Relaxed surfaces of Ba9Sn4O17 (I-4)

Miller indices refer to the conventional cell with roughly a = 15.5 Å, c = 4.1 Å. A slab's termination, or an adsorbate's site, needn't be the most stable one. Unless it was free, the lattice is the bulk crystal's, which may come from another functional.

A (110) slab (18 Ba, 34 O and 8 Sn atoms), relaxed in r2SCAN with the first 26 atoms held:
60
Lattice="8.296 0 0 2.074 11.0194 0 0 0 26.8194" pbc="T T F"
O 4.152 0.36 11.373
O 8.3 0.36 11.373
Sn 4.145 2.427 11.72
Sn 8.293 2.427 11.72
O 2.073 2.376 11.751
O 6.221 2.376 11.751
O 4.177 4.469 12.102
O 8.325 4.469 12.102
Ba 4.146 7.093 12.704
Ba 8.294 7.093 12.704
O 2.07 8.983 13.05
O 6.218 8.983 13.05
Ba 2.074 0 13.41
Ba 6.222 0 13.41
O 4.144 2.037 13.769
O 8.292 2.037 13.769
Ba 2.072 3.927 14.116
Ba 6.22 3.927 14.116
O 2.103 6.551 14.717
O 6.251 6.551 14.717
Sn 2.071 8.593 15.1
O 4.147 8.644 15.069
Sn 6.219 8.593 15.1
O 8.295 8.644 15.069
O 2.078 10.66 15.446
O 6.226 10.66 15.446
Ba 8.296 7.989 8.643
O 8.299 5.681 8.705
Ba 4.146 8.067 8.806
O 2.188 9.736 8.956
O 6.108 9.741 8.956
Ba 2.08 0.803 9.493
Ba 6.21 0.789 9.5
O 8.277 2.637 9.71
O 4.164 2.667 9.673
Ba 1.885 4.672 10.012
Ba 6.402 4.664 10.008
O 2.194 7.331 10.591
O 6.106 7.331 10.588
Sn 2.079 9.357 10.998
O 4.149 9.433 11.047
Sn 6.216 9.354 10.995
O 8.294 9.369 10.992
O 2.072 1.587 15.773
Sn 4.142 1.662 15.822
O 6.223 1.651 15.827
Sn 8.301 1.666 15.824
O 4.032 3.688 16.228
O 8.417 3.69 16.231
Ba 4.332 6.349 16.804
Ba 8.111 6.354 16.816
O 2.052 8.353 17.147
O 6.233 8.383 17.11
Ba 4.138 10.217 17.326
Ba 8.304 10.23 17.319
O 4.033 1.282 17.863
O 8.409 1.279 17.864
Ba 2.076 2.952 18.013
O 6.215 5.339 18.114
Ba 6.219 3.031 18.176

A (110) slab (18 Ba, 34 O and 8 Sn atoms), relaxed in r2SCAN with the first 26 atoms held:
60
Lattice="4.148 0 0 0 22.0388 0 0 0 26.8194" pbc="T T F"
O 0.004 0.36 11.373
O 2.078 11.379 11.373
Sn 4.145 2.427 11.72
Sn 2.071 13.446 11.72
O 2.073 2.376 11.751
O 4.147 13.395 11.751
O 0.029 4.469 12.102
O 2.103 15.488 12.102
Ba 4.146 7.093 12.704
Ba 2.072 18.112 12.704
O 2.07 8.983 13.05
O 4.144 20.002 13.05
Ba 2.074 0 13.41
Ba 0 11.019 13.41
O 4.144 2.037 13.769
O 2.07 13.056 13.769
Ba 2.072 3.927 14.116
Ba 4.146 14.946 14.116
O 2.103 6.551 14.717
O 0.029 17.57 14.717
Sn 2.071 8.593 15.1
O 4.147 8.644 15.069
Sn 4.145 19.612 15.1
O 2.073 19.663 15.069
O 2.078 10.66 15.446
O 0.004 21.679 15.446
O 2.072 16.692 8.594
Ba 2.072 18.944 8.638
Ba 0 8.145 8.748
O 2.074 9.653 8.929
O 4.146 20.896 8.981
Ba 2.073 0.618 9.476
Ba 4.145 11.972 9.458
O 4.143 2.893 9.708
O 2.071 13.52 9.688
Ba 4.143 15.799 9.771
Ba 2.07 4.552 10.217
O 2.077 7.292 10.498
O 0.002 18.374 10.641
O 0 9.354 10.976
Sn 2.074 9.377 11.009
Sn 4.148 20.355 10.975
O 2.074 20.458 11.058
O 2.074 1.581 15.762
Sn 4.148 1.684 15.845
O 0 12.685 15.843
Sn 2.074 12.662 15.811
O 0.002 3.665 16.178
O 2.077 14.747 16.321
Ba 2.07 17.487 16.603
Ba 4.143 6.239 17.048
O 2.071 8.519 17.131
O 4.143 19.146 17.112
Ba 2.073 21.421 17.344
Ba 4.145 10.067 17.361
O 4.146 1.143 17.839
O 2.074 12.386 17.89
Ba 0 13.894 18.071
Ba 2.072 3.095 18.182
O 2.072 5.346 18.225

A (110) slab (9 Ba, 17 O and 4 Sn atoms), relaxed in r2SCAN with the first 10 atoms held:
30
Lattice="4.148 0 0 2.074 11.0194 0 0 0 26.0146" pbc="T T F"
O 4.152 0.36 11.373
Sn 4.145 2.427 11.72
O 2.073 2.376 11.751
O 4.177 4.469 12.102
Ba 4.146 7.093 12.704
O 2.07 8.983 13.05
Ba 2.074 0 13.41
O 4.144 2.037 13.769
Ba 2.072 3.927 14.116
O 2.103 6.551 14.717
O 4.146 5.686 8.623
Ba 4.147 7.961 8.656
O 2.073 9.748 8.943
Ba 2.072 0.806 9.447
O 4.145 2.558 9.704
Ba 2.069 4.719 9.791
O 2.077 7.35 10.737
Sn 2.074 9.365 10.939
O 4.148 9.436 11.117
Sn 2.081 8.604 15.036
O 4.156 8.664 15.137
O 2.08 10.656 15.542
Sn 4.15 1.68 15.807
O 2.076 1.65 15.889
O 4.153 3.727 16.359
Ba 4.154 6.43 16.582
O 2.079 8.219 17.088
Ba 4.154 10.195 17.318
O 4.149 1.313 17.893
Ba 2.075 2.893 18.127

A (100) slab (18 Ba, 34 O and 8 Sn atoms), relaxed in r2SCAN with the first 42 atoms held:
60
Lattice="4.148 0 0 0 15.5838 0 0 0 34.8617" pbc="T T F"
O 4.144 1.694 12.349
Ba 2.113 9.949 12.516
O 0.017 4.577 12.828
Sn 0.003 12.673 13.014
O 2.075 12.731 13.028
Ba 2.074 0 13.535
O 3.111 7.792 13.535
O 2.075 2.853 14.041
Sn 0.003 2.911 14.056
O 0.017 11.007 14.241
Ba 2.113 5.635 14.554
O 4.144 13.889 14.721
O 0.004 1.186 15.229
Ba 4.109 8.811 15.692
O 4.119 4.085 15.77
Ba 2.072 12.308 15.812
O 2.073 15.077 16.388
Sn 4.145 15.063 16.446
O 2.057 7.085 16.75
Ba 2.076 2.277 16.811
O 2.103 10.027 17.242
O 0.029 13.349 17.62
O 4.131 0.707 18.112
Ba 0.002 5.515 18.051
Sn 2.071 8.313 18.416
O 4.147 8.298 18.474
Ba 4.146 11.068 19.049
O 2.045 3.707 19.092
Ba 2.035 14.565 19.17
O 2.078 6.606 19.632
O 2.07 9.486 20.141
Ba 0.039 2.157 20.308
O 2.091 12.369 20.62
O 0.001 4.939 20.82
Sn 2.077 4.881 20.806
O 1.037 0 21.327
Ba 0 7.792 21.327
O 0.001 10.645 21.833
Sn 2.077 10.703 21.848
O 2.091 3.215 22.033
Ba 0.039 13.427 22.346
O 2.07 6.097 22.513
Ba 2.074 1.027 8.193
O 4.145 14.989 8.923
O 0.001 2.206 9.408
Ba 2.075 13.254 10.319
Sn 0 0.548 10.669
O 2.074 0.519 10.674
O 4.114 11.586 11.275
Ba 2.08 3.476 11.407
O 0.004 14.404 11.809
O 2.078 8.972 23.052
Ba 0.006 4.316 23.455
O 2.04 11.79 23.587
Sn 2.074 7.244 24.193
O 0 7.273 24.187
Ba 0.001 10.122 24.543
O 2.075 5.586 25.454
O 2.071 8.387 25.939
Ba 0 6.765 26.669

A (320) slab (45 Ba, 85 O and 20 Sn atoms), relaxed in r2SCAN:
150
Lattice="4.148 0 0 0 56.1881 0 0 0 25.1418" pbc="T T F"
O 0.005 28.091 8.011
O 0.004 32.43 7.984
Ba 1.995 55.737 7.996
Ba 2.083 30.295 8.138
Ba 1.918 47.884 8.069
Ba 2.467 51.797 8.104
O 3.99 53.96 8.091
Ba 2.086 26.172 8.181
Ba 2.08 34.408 8.167
O 3.941 49.631 8.234
O 0.024 21.423 8.324
O 2.098 23.481 8.323
O 2.081 45.265 8.302
O 0.005 6.6 8.42
O 0.006 10.786 8.444
O 2.096 19.393 8.391
Sn 2.098 21.447 8.363
O 0.003 39.174 8.388
O 2.079 41.212 8.357
O 0.004 43.249 8.438
Ba 2.077 4.585 8.52
O 0.02 17.365 8.531
O 2.104 37.105 8.481
Sn 2.075 39.144 8.475
Sn 2.078 43.262 8.464
O 2.078 2.082 8.616
Ba 2.08 8.653 8.603
Ba 2.084 12.729 8.592
O 2.093 15.33 8.648
Sn 2.094 17.351 8.551
O 0.01 30.284 9.997
Sn 0.009 32.413 10.038
O 2.081 32.354 10.012
O 0.021 34.517 10.001
O 0.025 26.076 10.093
Sn 0.007 28.172 10.067
O 2.081 28.242 10.053
Ba 0.023 23.406 10.201
Ba 0.004 41.222 10.241
Ba 0.014 45.327 10.173
Ba 4.127 37.166 10.275
Ba 4.142 1.773 10.361
Ba 0.023 19.474 10.408
O 2.1 21.47 10.406
O 2.081 55.762 10.436
O 0.004 4.465 10.459
Sn 0.005 6.547 10.463
O 2.079 6.6 10.517
O 0.006 8.662 10.497
O 2.08 10.725 10.531
Sn 0.007 10.767 10.496
O 0.007 12.846 10.504
O 2.063 39.275 10.504
O 2.061 43.276 10.516
O 1.693 47.538 10.471
Ba 0.017 15.525 10.575
O 2.092 17.475 10.591
O 2.106 51.705 10.554
Ba 0.029 53.855 10.77
Ba 0.032 49.67 10.886
Ba 2.081 30.302 12.021
Ba 2.066 26.309 12.124
O 4.13 32.376 12.104
Ba 2.119 34.333 12.098
O 4.146 28.205 12.157
O 2.115 23.711 12.282
O 2.092 1.905 12.453
Ba 2.081 4.576 12.518
O 2.105 19.582 12.55
O 0.032 21.653 12.466
Sn 2.105 21.657 12.476
O 0.017 55.99 12.511
Sn 2.091 56.023 12.48
O 0.006 6.542 12.556
Ba 2.08 8.644 12.571
O 0.006 10.746 12.586
Ba 2.081 12.713 12.623
O 0.017 17.487 12.631
O 2.9 36.738 12.571
O 2.105 53.895 12.592
O 2.092 15.384 12.689
Sn 2.091 17.454 12.662
O 0.032 51.824 12.675
Sn 2.105 51.82 12.665
O 2.115 49.766 12.86
Ba 2.119 39.144 13.044
O 4.13 41.101 13.038
O 4.146 45.272 12.985
Ba 2.066 47.168 13.018
Ba 2.081 43.174 13.121
Ba 0.032 23.807 14.255
Ba 0.029 19.622 14.372
Ba 0.017 1.764 14.567
O 0.007 4.442 14.638
Sn 0.007 6.522 14.646
O 2.08 6.563 14.611
O 0.006 8.627 14.644
O 2.079 10.688 14.625
O 2.106 21.771 14.588
O 2.061 30.2 14.625
O 2.063 34.202 14.638
O 2.092 56.002 14.55
Sn 0.005 10.742 14.678
O 0.004 12.824 14.683
O 2.081 17.715 14.706
O 1.693 25.938 14.671
O 2.1 52.006 14.736
Ba 0.023 54.003 14.734
Ba 4.142 15.516 14.78
Ba 0.004 32.254 14.901
Ba 4.127 36.311 14.866
Ba 0.023 50.07 14.941
Ba 0.014 28.15 14.968
O 0.025 47.401 15.049
O 0.021 38.959 15.141
Sn 0.009 41.064 15.103
O 2.081 41.123 15.129
O 0.01 43.192 15.145
O 2.081 45.235 15.089
Sn 0.007 45.305 15.075
O 2.093 1.959 16.494
Ba 2.084 4.559 16.549
Ba 2.08 8.635 16.539
O 2.078 15.206 16.526
Ba 2.077 12.704 16.621
O 0.02 56.112 16.611
Sn 2.094 56.125 16.591
O 0.006 6.503 16.697
O 0.005 10.689 16.721
O 0.004 30.228 16.704
Sn 2.078 30.215 16.678
Sn 2.075 34.333 16.667
O 2.104 36.372 16.66
O 2.081 28.212 16.84
O 2.079 32.265 16.784
O 0.003 34.303 16.753
O 2.098 49.996 16.818
Sn 2.098 52.03 16.779
O 0.024 52.054 16.818
O 2.096 54.084 16.751
O 3.941 23.846 16.908
Ba 2.467 21.68 17.038
Ba 2.08 39.069 16.975
Ba 2.083 43.181 17.004
Ba 2.086 47.305 16.961
Ba 1.995 17.74 17.146
O 3.99 19.516 17.051
Ba 1.918 25.593 17.073
O 0.005 45.385 17.13
O 0.004 41.047 17.158

A (001) slab (45 Ba, 85 O and 20 Sn atoms), relaxed in r2SCAN with the first 59 atoms held:
150
Lattice="15.5838 0 0 0 15.5838 0 0 0 26.2169" pbc="T T F"
O 13.349 4.085 12.048
Ba 2.157 6.773 12.038
Ba 13.427 8.811 12.038
O 2.235 11.499 12.048
Sn 2.911 0.521 12.074
O 11.007 0.707 12.06
O 13.889 1.186 12.081
O 1.186 1.694 12.074
O 4.085 2.235 12.107
Ba 8.811 2.157 12.117
Sn 15.063 2.911 12.081
Ba 5.515 4.516 12.075
O 0.707 4.577 12.095
O 8.298 4.939 12.079
Ba 11.068 5.515 12.08
O 4.939 7.285 12.076
Ba 7.792 7.792 12.077
O 10.645 8.298 12.076
Ba 4.516 10.069 12.08
O 7.285 10.645 12.079
O 14.877 11.007 12.095
Ba 10.069 11.068 12.075
Sn 0.521 12.673 12.081
O 11.499 13.349 12.107
Ba 6.773 13.427 12.117
O 14.398 13.889 12.074
O 1.694 14.398 12.081
O 4.577 14.877 12.06
Sn 12.673 15.063 12.074
O 7.792 0 13.114
O 2.853 0.507 14.15
Ba 5.635 1.019 14.112
Ba 2.277 3.276 14.149
O 10.027 3.707 14.122
O 6.606 6.097 14.148
O 12.369 7.085 14.134
Sn 4.881 7.271 14.148
Sn 10.703 8.313 14.148
O 3.215 8.498 14.134
O 8.978 9.486 14.148
O 5.557 11.877 14.122
Ba 13.306 12.308 14.149
Ba 9.949 14.565 14.112
O 12.731 15.077 14.15
Ba 0 0 14.151
Ba 12.308 2.277 14.154
O 15.077 2.853 14.153
O 7.085 3.215 14.169
Sn 8.313 4.881 14.155
O 3.707 5.557 14.181
Ba 14.565 5.635 14.191
O 9.486 6.606 14.155
O 6.097 8.978 14.155
Ba 1.019 9.949 14.191
O 11.877 10.027 14.181
Sn 7.271 10.703 14.155
O 8.498 12.369 14.169
O 0.507 12.731 14.153
Ba 3.276 13.306 14.154
O 1.343 2.076 7.75
O 13.898 4.103 7.725
O 1.686 11.48 7.725
O 14.241 13.508 7.75
O 14.004 0.854 7.882
Sn 15.017 2.543 7.94
O 8.342 4.924 7.889
O 5.082 7.339 7.942
O 10.501 8.245 7.942
O 7.241 10.66 7.889
Sn 0.566 13.041 7.94
O 1.58 14.729 7.882
Sn 2.964 0.65 8.033
Ba 8.903 2.081 8.037
Ba 5.466 4.641 8.038
Ba 11.028 5.714 7.999
Ba 4.556 9.87 7.999
Ba 10.118 10.943 8.038
Ba 6.681 13.502 8.037
Sn 12.62 14.933 8.033
O 11.092 0.672 8.089
Ba 7.792 7.792 8.145
O 4.492 14.912 8.089
O 4.118 2.289 8.153
O 11.466 13.295 8.153
O 7.792 0 8.986
O 10.083 3.67 9.911
O 5.5 11.914 9.911
O 2.734 0.557 10.033
Ba 5.667 1.048 10.011
O 15.14 2.808 9.953
O 7.109 3.187 9.953
Sn 8.327 4.86 9.965
Ba 14.53 5.702 10.039
O 6.618 6.087 9.995
O 9.48 6.59 10.005
O 12.309 6.94 10.039
Sn 4.832 7.266 9.978
Sn 10.752 8.318 9.978
O 3.275 8.643 10.039
O 6.104 8.994 10.005
O 8.966 9.497 9.995
Ba 1.054 9.882 10.039
Sn 7.256 10.724 9.965
O 8.475 12.397 9.953
O 0.443 12.776 9.953
Ba 9.916 14.536 10.011
O 12.85 15.027 10.033
Ba 12.278 2.243 10.051
Ba 2.345 3.326 10.106
O 3.785 5.49 10.068
O 11.799 10.094 10.068
Ba 13.239 12.258 10.106
Ba 3.306 13.341 10.051
Ba 0 0 10.198
O 0 7.792 11.034
O 0 7.792 15.105
O 13.374 4.092 16.068
O 0.708 4.552 16.083
Ba 11.048 5.563 16.116
Ba 2.106 6.667 16.103
Ba 7.792 7.792 16.053
Ba 13.478 8.916 16.103
Ba 4.535 10.02 16.116
O 14.875 11.032 16.083
O 2.21 11.492 16.068
Sn 2.825 0.501 16.179
O 11.077 0.657 16.237
O 13.915 1.205 16.184
O 1.151 1.692 16.165
Sn 15.057 2.925 16.17
O 8.416 5.07 16.185
O 4.885 7.368 16.227
O 10.699 8.216 16.227
O 7.168 10.513 16.185
Sn 0.527 12.659 16.17
O 14.433 13.892 16.165
O 1.669 14.379 16.184
O 4.507 14.927 16.237
Sn 12.759 15.083 16.179
O 4.045 2.128 16.307
Ba 5.661 4.456 16.348
Ba 9.923 11.128 16.348
O 11.539 13.456 16.307
Ba 8.795 2.309 16.396
Ba 6.789 13.275 16.396
O 7.792 0 16.96
O 6.826 2.874 17.77
O 8.758 12.709 17.77
Ba 5.718 0.913 18.114
Ba 9.866 14.671 18.114
